Relaxed structures: amorphous Ge15Te50Se35

A learned potential made each cell by melting and quenching, and DFT then relaxed it at 0 K.

A cell of the glass, with its volume free (15 Ge, 35 Se and 50 Te atoms), relaxed in r2SCAN+rVV10:
100
Lattice="14.9762 0 0 0 14.9762 0 0 0 14.9762" pbc="T T T"
Te 3.082 0.852 0.063
Te 6.025 3.481 0.138
Te 3.36 4.177 0.386
Te 10.18 11.862 0.586
Te 14.746 4.416 0.697
Se 14.034 13.074 1.348
Te 5.634 13.695 1.494
Te 8.365 1.22 1.727
Se 1.069 1.458 1.821
Te 7.603 7.789 2.276
Se 0.135 9.753 2.342
Te 10.679 5.354 2.526
Te 6.178 5.331 2.577
Te 13.558 7.713 2.71
Te 5.209 9.95 2.656
Te 11.079 10.273 2.681
Ge 13.457 11.383 2.915
Te 2.937 7.541 3.009
Te 7.603 12.337 3.164
Te 3.468 12.325 3.307
Se 11.354 14.347 3.306
Te 0.719 5.93 3.5
Se 4.742 1.391 3.617
Ge 8.967 14.528 3.573
Te 11.538 2.979 3.656
Ge 2.366 1.566 3.769
Te 7.589 3.636 4.229
Te 9.935 6.675 4.882
Se 1.352 14.756 4.944
Se 13.891 12.122 5.143
Se 2.363 3.519 5.199
Se 13.24 4.097 5.204
Se 12.967 8.314 5.189
Ge 12 13.55 5.428
Te 3.772 6.764 5.565
Se 8.423 0.593 5.67
Ge 4.507 2.463 5.737
Se 4.497 12.579 5.671
Te 6.652 9.413 5.773
Te 0.414 8.435 6.199
Se 6.206 4.02 6.33
Ge 11.506 5.201 6.412
Se 10.376 12.133 6.441
Ge 2.996 14.22 6.565
Se 12.619 0.499 6.68
Se 4.248 8.985 6.652
Ge 8.877 13.82 7.193
Se 10.178 3.44 7.309
Se 4.374 0.934 7.551
Te 10.562 8.336 7.875
Te 0.751 2.465 8.048
Se 6.894 12.807 8.048
Se 12.467 6.521 8.141
Te 7.765 10.402 8.083
Te 7.805 6.811 8.168
Se 1.415 13.485 8.185
Te 14.818 9.883 8.423
Te 0.363 5.152 8.869
Ge 11.92 14.89 8.864
Ge 9.117 4.689 9.018
Se 5.29 6.012 8.973
Se 9.594 14.761 9.246
Te 4.28 10.968 9.494
Se 13.083 12.895 9.479
Se 7.668 3.023 9.915
Te 2.58 7.344 10.106
Te 2.954 13.254 10.216
Se 12.204 1.731 10.323
Ge 14.549 2.098 10.279
Te 14.859 8.046 10.507
Ge 6.074 4.613 10.692
Se 10.759 5.294 10.671
Te 10.5 8.507 10.842
Te 9.918 11.222 11.027
Se 14.627 4.248 11.306
Te 3.947 3.295 11.371
Se 3.723 9.328 11.362
Se 0.687 0.399 11.552
Ge 14.01 13.647 11.555
Te 7.362 10.497 11.873
Te 6.22 12.99 12.104
Se 7.175 5.977 12.332
Se 0.295 11.807 12.426
Ge 9.304 4.918 12.517
Te 5.462 1.481 12.953
Se 9.388 2.565 13.021
Te 12.04 14.33 13.078
Te 2.954 5.893 13.171
Se 13.434 10.562 13.243
Te 13.735 2.556 13.847
Te 10.333 8.492 13.971
Se 10.597 5.964 14.25
Te 7.523 14.257 14.262
Te 14.152 6.854 14.503
Te 1.808 8.032 14.642
Te 7.465 8.991 14.566
Ge 12.544 12.315 14.623
Te 3.234 13.051 14.774
Te 11.091 2.563 14.939
Te 4.526 9.828 14.943

A cell of the glass, with its volume free (15 Ge, 35 Se and 50 Te atoms), relaxed in r2SCAN+rVV10:
100
Lattice="15.1158 0 0 0 15.1158 0 0 0 15.1158" pbc="T T T"
Te 1.327 10.34 0.037
Te 6.091 15.097 0.004
Te 2.827 12.797 0.113
Te 14.769 0.099 0.295
Te 13.313 4.265 0.382
Ge 8.607 5.32 0.395
Te 3.475 8.714 0.626
Te 13.225 11.701 0.911
Te 8.382 2.801 1.026
Te 12.517 1.23 1.537
Ge 11.691 9.691 1.591
Se 7.802 12.414 1.922
Te 13.352 7.783 2.172
Te 1.382 0.952 2.348
Se 9.404 6.587 2.285
Se 6.91 8.807 2.38
Ge 2.449 13.598 2.511
Te 0.075 4.491 2.649
Te 11.486 5.239 2.905
Te 2.674 7.607 3.029
Te 9.397 14.119 3.015
Ge 8.273 10.551 3.245
Te 9.998 2.77 3.274
Se 4.653 13.806 3.319
Se 12.682 14.567 3.465
Se 1.005 12.053 3.585
Se 10.553 10.083 3.67
Te 6.589 5.222 3.828
Ge 14.513 0.706 4.225
Se 4.154 4.647 4.35
Ge 6.207 8.769 4.691
Te 14.159 9.306 4.726
Te 13.929 3.208 4.754
Te 3.695 9.39 4.845
Se 6.729 1.851 5.085
Se 7.39 10.7 5.471
Ge 4.231 14.557 5.524
Se 7.071 6.794 5.74
Te 9.262 13.703 5.742
Se 2.909 1.403 5.789
Ge 4.746 2.933 5.858
Ge 1.09 12.676 5.878
Te 1.249 6.62 6.055
Te 11.675 12.266 6.236
Se 0.156 14.884 6.268
Te 13.55 7.277 6.438
Se 6.343 15.07 6.463
Te 10.593 8.46 6.797
Se 3.284 12.832 6.841
Te 10.314 2.64 7.073
Te 15.043 10.853 7.191
Te 1.352 4.217 7.366
Te 12.595 14.394 7.978
Se 5.358 3.599 8.052
Se 3.891 7.189 8.322
Te 5.427 10.6 8.314
Te 11.11 10.571 8.646
Te 12.171 3.836 8.726
Ge 3.469 4.89 8.712
Te 9.895 6.682 8.809
Te 8.475 1.852 8.932
Te 8.545 14.243 9.22
Te 14.002 1.812 9.354
Se 0.746 13.997 9.476
Se 6.881 9.116 9.778
Te 3.123 10.854 9.987
Ge 5.366 7.317 10.198
Te 11.132 13.674 10.22
Te 13.465 6.869 10.382
Te 14.156 12.264 10.686
Se 6.825 5.482 10.763
Te 11.096 8.384 10.778
Se 3.065 4.611 11.073
Se 6.056 1.912 11.369
Te 0.476 8.168 11.4
Ge 1.839 14.2 11.53
Se 4.179 13.728 11.722
Se 1.676 1.454 11.771
Ge 5.241 4.108 11.887
Se 9.151 11.384 11.914
Te 13.486 1.362 12.116
Te 10.786 1.65 12.226
Se 4.097 7.738 12.205
Te 4.377 10.277 12.313
Se 12.792 10.263 12.363
Te 11.606 4.28 12.831
Ge 4.824 0.595 12.923
Se 0.419 12.812 12.856
Se 9.543 5.657 13.317
Te 7.255 12.323 13.293
Ge 10.873 11.014 13.539
Se 2.92 1.76 13.77
Se 0.207 4.001 13.826
Se 8.287 14.631 13.954
Te 14.767 7.847 14.084
Te 5.064 4.307 14.509
Te 1.595 5.989 14.753
Se 11.358 12.96 14.82
Se 6.502 6.354 14.957
Se 10.115 9.263 14.98

A cell of the glass, with its volume free (15 Ge, 35 Se and 50 Te atoms), relaxed in r2SCAN+rVV10:
100
Lattice="14.9131 0 0 0 14.9131 0 0 0 14.9131" pbc="T T T"
Te 9.057 10.969 0.05
Se 9.255 0.415 0.536
Te 11.521 14.186 0.824
Te 2.734 5.086 0.995
Te 8.038 8.607 1.047
Te 7.058 4.65 1.322
Te 14.82 7.615 1.31
Se 11.287 4.311 1.494
Te 2.233 9.046 1.688
Te 12.77 9.92 1.722
Se 0.078 13.644 1.825
Ge 12.638 2.399 1.914
Ge 3.939 13.672 1.882
Se 6.301 13.836 1.874
Te 5.971 10.074 2.109
Se 3.229 1.048 2.252
Te 10.517 11.728 2.595
Te 7.571 2.517 2.921
Ge 0.963 0.665 2.958
Te 14.857 3.072 3.075
Se 11.552 0.861 3.405
Se 3.301 12.039 3.502
Te 3.111 5.104 3.703
Te 4.67 7.481 3.676
Te 11.361 8.157 3.771
Ge 0.984 12.658 3.839
Ge 6.621 13.418 4.203
Se 10.291 4.389 4.398
Te 13.881 7.109 4.49
Te 14.759 10.39 4.591
Te 6.852 10.851 4.638
Te 7.177 6.915 4.755
Te 12.211 12.54 4.863
Se 8.464 14.736 4.977
Se 6.355 3.136 5.128
Se 1.022 14.667 5.149
Se 4.918 14.412 5.533
Te 11.972 2.48 5.576
Te 2.198 9.298 5.793
Te 10.353 6.424 5.959
Ge 6.699 0.998 6.096
Se 9.691 2.846 6.739
Se 1.404 5.157 6.672
Se 11.601 11.129 6.894
Te 12.721 0.135 7.061
Te 12.992 7.296 7.18
Ge 6.99 7.731 7.256
Te 3.968 5.255 7.445
Se 9.108 8.779 7.712
Te 2.595 13.176 7.822
Te 6.167 11.543 7.938
Te 14.818 12.481 7.886
Te 0.898 8.294 8.019
Se 1.578 1.723 8.108
Te 10.159 13.099 8.106
Se 5.307 9.136 8.21
Se 6.848 5.558 8.342
Se 6.78 1.225 8.439
Ge 0.609 3.876 8.471
Se 13.152 3.998 8.551
Te 9.364 1.388 8.963
Te 12.638 1.603 9.461
Se 10.25 5.514 9.565
Te 0.273 10.436 9.726
Ge 9.741 7.837 9.819
Te 8.205 12.01 9.798
Ge 3.54 4.815 10.007
Se 11.709 9.109 10.238
Ge 2.468 1.299 10.267
Te 3.369 13.79 10.384
Se 1.236 4.964 10.513
Te 12.486 13.301 10.488
Ge 6.707 6.159 10.67
Se 4.306 2.705 10.843
Se 4.479 6.549 11.328
Se 7.914 8.096 11.362
Te 3.476 10.343 11.64
Ge 9.657 4.755 11.744
Se 7.368 4.189 11.828
Te 0.4 1.593 11.981
Te 13.39 6.951 12.05
Te 1.36 8.51 12.073
Te 14.7 13.732 12.229
Te 10.357 12.893 12.253
Se 10.95 2.886 12.44
Te 10.62 9.971 12.646
Te 8.319 0.352 13.002
Se 6.67 13.408 12.963
Se 5.201 9.581 13.381
Te 0.005 10.537 13.42
Te 4.317 0.045 13.516
Se 10.176 6.245 13.533
Se 13.998 5.09 13.711
Ge 12.882 8.944 13.968
Ge 11.717 4.481 14.082
Te 1.901 1.554 14.34
Se 3.353 12.88 14.635
Se 13.069 1.274 14.814
Te 4.903 3.728 14.801
Te 3.968 7.712 14.762

A cell of the glass, with its volume free (15 Ge, 35 Se and 50 Te atoms), relaxed in r2SCAN+rVV10:
100
Lattice="14.9804 0 0 0 14.9804 0 0 0 14.9804" pbc="T T T"
Se 3.08 8.325 0.266
Te 9.72 7.841 0.416
Se 11.974 1.531 0.547
Te 7.902 14.584 0.493
Se 6.822 5.31 0.805
Te 13.817 10.593 0.757
Ge 6.784 2.963 1.09
Te 14.151 7.857 1.232
Se 10.447 10.622 1.503
Te 0.681 2.788 1.798
Se 11.574 4.838 1.829
Te 2.048 14.229 2.018
Te 5.42 9.988 2.127
Ge 13.55 1.357 2.3
Te 10.738 13.159 2.273
Se 8.718 2.449 2.399
Te 14.271 13.781 2.392
Te 4.647 2.323 2.472
Ge 10.298 6.663 2.678
Te 6.118 14.301 2.7
Te 2.152 10.103 3.313
Te 7.14 11.774 3.361
Te 1.843 5.845 3.702
Se 9.691 9.821 3.768
Se 8.362 6.23 4.014
Ge 2.409 12.61 3.998
Se 11.418 8.225 4.111
Ge 8.076 3.868 4.17
Se 14.343 5.651 4.177
Te 14.475 9.892 4.176
Se 12.415 2.137 4.284
Se 1.232 2.209 4.353
Te 5.529 3.61 4.749
Ge 14.307 3.364 5.049
Se 4.405 13.195 5.175
Te 4.947 7.001 5.336
Se 0.812 13.31 5.674
Te 10.125 13.6 6.012
Te 2.776 5.655 6.332
Te 0.29 8.194 6.264
Te 4.264 9.588 6.281
Te 8.878 3.199 6.564
Se 10.793 4.938 6.706
Ge 2.793 14.075 6.696
Te 8.014 10.295 6.782
Se 6.704 0.324 7.021
Se 3.127 1.423 7.167
Te 12.169 12.15 7.194
Se 14.495 3.576 7.425
Te 10.182 8.729 7.465
Te 1.601 9.92 7.926
Ge 12.208 3.632 8.102
Se 11.256 1.473 8.32
Te 8.509 13.866 8.417
Te 14.216 13.918 8.353
Ge 4.839 0.344 8.459
Te 5.984 9.662 8.52
Se 5.897 4.86 8.563
Se 3.622 13.24 8.784
Te 13.195 7.988 9.014
Se 14.076 10.409 9.011
Te 4.496 6.698 9.638
Ge 10.15 9.756 9.849
Te 1.922 5.53 9.899
Te 10.884 12.305 9.94
Te 12.825 0.52 10.09
Se 8.789 2.786 10.319
Se 12.426 4.632 10.286
Te 2.197 2.882 10.441
Se 5.25 1.263 10.603
Ge 7.185 4.546 10.55
Se 8.72 6.345 10.908
Se 11.724 8.456 11.107
Se 8.157 9.859 11.107
Ge 10.211 4.505 11.175
Te 6.995 14.436 11.206
Te 1.655 14.533 11.24
Se 3.496 9.403 11.408
Se 5.271 12.482 11.549
Te 1.119 8.552 11.79
Te 0.006 11.037 11.808
Se 5.656 3.957 12.317
Te 9.159 12.102 12.343
Te 3.564 13.462 13.139
Se 10.215 14.671 13.091
Te 2.517 2.9 13.232
Se 6.384 7.742 13.216
Se 10.397 3.992 13.492
Ge 4.509 9.156 13.588
Te 0.139 14.782 13.559
Te 14.771 2.653 13.73
Te 13.68 6.617 13.786
Te 11.538 10.982 13.786
Ge 5.424 5.704 13.904
Se 6.705 1.489 14.198
Te 2.815 5.883 14.23
Te 1.107 11.573 14.336
Te 5.664 11.287 14.617
Ge 11.327 5.856 14.659
Te 11.947 13.863 14.744

A cell of the glass, with its volume free (15 Ge, 35 Se and 50 Te atoms), relaxed in r2SCAN+rVV10:
100
Lattice="15.0207 0 0 0 15.0207 0 0 0 15.0207" pbc="T T T"
Se 13.901 7.153 0.038
Se 4.47 1.165 0.419
Te 12.848 4.902 0.616
Te 7.478 11.5 0.565
Se 6.875 4.23 0.747
Te 3.557 12.087 0.68
Se 9.528 6.413 1.083
Se 5.939 7.902 1.178
Ge 2.487 4.893 1.398
Te 8.78 14.909 1.351
Se 0.741 3.263 1.49
Te 9.251 2.459 2.101
Se 2.184 7.161 2.085
Te 13.056 0.494 2.195
Ge 14.817 7.43 2.22
Te 12.218 10.202 2.246
Se 14.703 9.796 2.49
Ge 4.138 1.865 2.682
Se 1.897 12.053 2.77
Se 4.046 4.203 3.08
Se 8.967 9.324 3.09
Se 2.115 0.725 3.182
Ge 6.64 8.736 3.317
Te 11.694 2.543 3.494
Se 4.924 10.383 3.634
Te 5.605 13.625 3.572
Se 7.431 5.193 3.916
Te 13.549 5.955 3.941
Ge 3.01 13.682 4.011
Se 5.871 1.13 4.097
Se 11.832 11.093 4.627
Te 13.853 14.373 4.567
Te 9.669 4.909 5.076
Te 8.987 13.874 5.117
Te 6.086 7.061 5.232
Ge 9.731 10.096 5.214
Te 0.109 1.6 5.616
Te 14.261 7.62 6.044
Te 2.099 7.773 5.998
Te 0.827 10.953 6.01
Te 4.632 9.787 6.102
Se 8.28 11.698 6.231
Te 2.423 13.239 6.514
Se 9.97 8.211 6.653
Te 10.963 14.924 6.708
Se 8.485 3.388 6.841
Te 1.473 5.025 6.781
Te 3.545 3.261 6.996
Te 12.362 4.537 7.305
Te 5.525 14.581 7.343
Te 13.681 2.147 7.878
Se 11.796 11.271 8.137
Te 1.448 9.722 8.388
Ge 10.139 3.825 8.499
Te 14.572 13.721 8.484
Te 5.736 6.564 8.618
Ge 10.656 9.251 8.69
Ge 9.402 0.324 8.766
Te 6.763 9.095 8.848
Te 6.966 1.278 8.939
Te 5.403 12.446 9.088
Se 12.545 7.953 9.441
Se 9.39 5.731 9.737
Te 3.813 3.153 9.755
Se 10.434 2.065 10.075
Te 1.093 12.086 10.079
Ge 11.292 12.482 10.136
Se 9.129 13.467 10.206
Se 8.889 9.36 10.322
Te 1.277 2.103 10.36
Se 12.918 14.193 10.391
Te 0.417 5.887 10.583
Te 3.823 6.499 10.7
Ge 11.457 6.314 10.764
Te 3.908 13.542 11.081
Te 13.141 4.364 11.274
Te 4.147 9.207 11.422
Te 0.077 8.421 11.631
Se 11.082 10.932 11.955
Se 6.162 2.996 12.433
Se 5.891 14.4 12.641
Se 11.169 7.512 12.819
Se 7.29 6.729 12.865
Te 2.122 1.601 13.012
Se 9.884 3.751 13.173
Te 13.258 11.251 13.255
Te 2.237 8.597 13.353
Te 5.813 11.936 13.398
Ge 7.659 4.486 13.534
Te 11.861 0.112 13.587
Te 9.149 14.845 13.619
Te 1.572 12.159 13.784
Te 14.831 3.34 14.104
Te 0.448 14.663 14.063
Se 3.438 4.952 14.234
Ge 10.743 5.677 14.226
Se 8.954 9.832 14.378
Ge 5.093 3.267 14.562
Ge 7.911 7.74 14.932
Se 12.46 13.009 14.937

A cell of the glass, with its volume free (15 Ge, 35 Se and 50 Te atoms), relaxed in r2SCAN+rVV10:
100
Lattice="15.1177 0 0 0 15.1177 0 0 0 15.1177" pbc="T T T"
Te 2.036 10.429 0.095
Se 4.997 1.556 0.171
Te 4.315 11.962 0.534
Se 8.264 10.634 0.635
Se 12.746 2.333 0.745
Se 4.513 5.505 0.902
Te 11.762 8.442 0.943
Ge 7.138 1.024 1.123
Se 13.994 9.68 1.066
Te 11.611 13.138 1.134
Se 14.487 5.718 1.268
Se 8.065 7.09 1.263
Ge 14.771 1.234 1.376
Se 7.869 3.254 1.546
Ge 5.465 3.439 1.548
Se 1.555 2.688 1.749
Te 2.562 8.304 1.718
Ge 13.387 11.634 2.33
Ge 12.705 6.607 2.527
Ge 7.925 9.152 2.491
Se 0.349 12.8 2.513
Se 10.874 5.095 2.788
Ge 12.076 3.041 2.925
Ge 0.331 4.324 2.917
Se 9.669 12.77 3.068
Se 6.981 14.866 3.118
Te 4.123 12.304 3.254
Se 3.095 14.678 3.477
Te 14.525 14.937 3.544
Te 5.553 9.19 3.62
Se 4.697 3.107 3.78
Te 10.174 1.584 3.968
Se 1.754 9.312 3.966
Ge 5.041 0.767 4.093
Se 9.648 8.909 4.121
Se 1.943 5.486 4.183
Se 13.933 3.19 4.403
Ge 10.47 11.154 4.538
Se 12.828 11.127 4.565
Se 13.391 7.297 4.704
Ge 0.656 7.392 4.841
Te 11.425 14.906 5.638
Te 6.602 10.177 6.024
Te 0.737 11.696 6.254
Se 5.335 0.58 6.463
Te 10.92 5.466 6.52
Te 7.752 14.612 6.456
Te 5.368 6.794 6.701
Te 4.745 12.054 6.723
Te 9.269 3.285 6.958
Te 2.205 2.15 7.08
Te 9.996 11.542 7.059
Se 0.955 7.443 7.217
Te 0.933 14.31 7.227
Te 5.524 4.122 7.323
Te 9.869 8.694 7.296
Te 0.036 5.057 7.592
Te 2.633 10.627 7.905
Te 11.902 1.255 7.981
Te 13.558 14.152 8.481
Te 12.673 5.478 8.672
Se 7.619 4.023 8.798
Te 13.219 9.939 8.799
Te 4.436 7.88 9.04
Te 7.779 14.053 9.081
Te 2.895 3.605 9.26
Te 6.959 11.389 9.663
Te 10.894 8.847 9.822
Te 4.282 14.768 9.968
Se 0.762 2.352 10.304
Te 14.948 8.461 10.447
Se 6.586 7.87 10.458
Te 4.921 2.102 10.796
Se 10.09 5.121 10.794
Te 0.059 11.665 10.88
Te 9.805 0.963 10.988
Te 13.84 14.04 11.56
Te 10.676 12.568 11.76
Te 3.222 6.026 11.939
Te 12.259 1.738 12.046
Se 13.898 5.338 12.027
Te 7.972 11.958 12.162
Ge 11.741 4.289 12.31
Se 2.326 12.048 12.263
Te 2.824 14.479 12.332
Ge 5.619 6.875 12.414
Te 0.189 3.215 12.607
Se 9.038 8.207 12.74
Te 13.272 8.3 12.651
Ge 9.059 5.818 12.827
Te 7.867 1.472 12.852
Se 6.873 4.985 13.19
Te 12.095 10.835 13.415
Se 5.344 8.649 13.997
Se 10.626 4.881 14.337
Te 14.065 13.105 14.291
Te 2.727 4.59 14.394
Se 0.481 0.175 14.586
Ge 7.631 8.645 14.619
Se 8.437 14.878 14.729
